Relaxed surfaces of Pr3CsIr2Ru6Si6Sb2 (P-4m2)

Miller indices refer to the conventional cell with roughly a = 4.2 Å, c = 23.0 Å. A slab's termination, or an adsorbate's site, needn't be the most stable one. Unless it was free, the lattice is the bulk crystal's, which may come from another functional.

A (001) slab (2 Cs, 4 Ir, 6 Pr, 12 Ru, 4 Sb and 12 Si atoms), relaxed in RPBE:
40
Lattice="5.975 0 0 0 5.975 0 0 0 39.8054" pbc="T T F"
Cs 0 0 8.533
Sb 2.988 0 10.813
Sb 0 2.988 10.813
Ru 1.502 1.502 12.382
Ru 4.473 1.502 12.383
Ru 1.502 4.473 12.383
Ru 4.473 4.473 12.382
Si 0 0 13.483
Si 2.988 2.988 13.516
Pr 2.988 0 14.843
Pr 0 2.988 14.843
Si 0 0 16.18
Si 2.988 2.988 16.187
Ru 1.493 1.493 17.381
Ir 4.482 1.493 17.379
Ir 1.493 4.482 17.379
Ru 4.482 4.482 17.381
Si 2.988 0 18.559
Si 0 2.988 18.559
Pr 0 0 19.903
Pr 2.988 2.988 19.902
Si 2.988 0 21.247
Si 0 2.988 21.247
Ir 1.494 1.494 22.427
Ru 4.481 1.494 22.425
Ru 1.494 4.481 22.425
Ir 4.481 4.481 22.427
Si 0 0 23.618
Si 2.988 2.988 23.625
Pr 2.988 0 24.962
Pr 0 2.988 24.962
Si 0 0 26.289
Si 2.988 2.988 26.322
Ru 1.485 1.485 27.422
Ru 4.49 1.485 27.423
Ru 1.485 4.49 27.423
Ru 4.49 4.49 27.422
Sb 2.988 0 28.993
Sb 0 2.988 28.993
Cs 2.988 2.988 31.272

A (001) slab with O added as an adsorbate (2 Cs, 4 Ir, 1 O, 6 Pr, 12 Ru, 4 Sb and 12 Si atoms), relaxed in RPBE with the first 37 atoms held:
41
Lattice="5.975 0 0 0 5.975 0 0 0 39.8054" pbc="T T F"
Cs 0 0 7.283
Sb 2.988 0 9.563
Sb 0 2.988 9.563
Ru 1.502 1.502 11.132
Ru 4.473 1.502 11.133
Ru 1.502 4.473 11.133
Ru 4.473 4.473 11.132
Si 0 0 12.233
Si 2.988 2.988 12.266
Pr 2.988 0 13.593
Pr 0 2.988 13.593
Si 0 0 14.93
Si 2.988 2.988 14.937
Ru 1.493 1.493 16.131
Ir 4.482 1.493 16.129
Ir 1.493 4.482 16.129
Ru 4.482 4.482 16.131
Si 2.988 0 17.309
Si 0 2.988 17.309
Pr 0 0 18.653
Pr 2.988 2.988 18.652
Si 2.988 0 19.997
Si 0 2.988 19.997
Ir 1.494 1.494 21.177
Ru 4.481 1.494 21.175
Ru 1.494 4.481 21.175
Ir 4.481 4.481 21.177
Si 0 0 22.368
Si 2.988 2.988 22.375
Pr 2.988 0 23.712
Pr 0 2.988 23.712
Si 0 0 25.039
Si 2.988 2.988 25.072
Ru 1.485 1.485 26.172
Ru 4.49 1.485 26.173
Ru 1.485 4.49 26.173
Ru 4.49 4.49 26.172
Sb 2.988 0 27.74
Sb 0 2.988 27.718
O 0.001 2.988 29.65
Cs 2.986 2.987 30.322
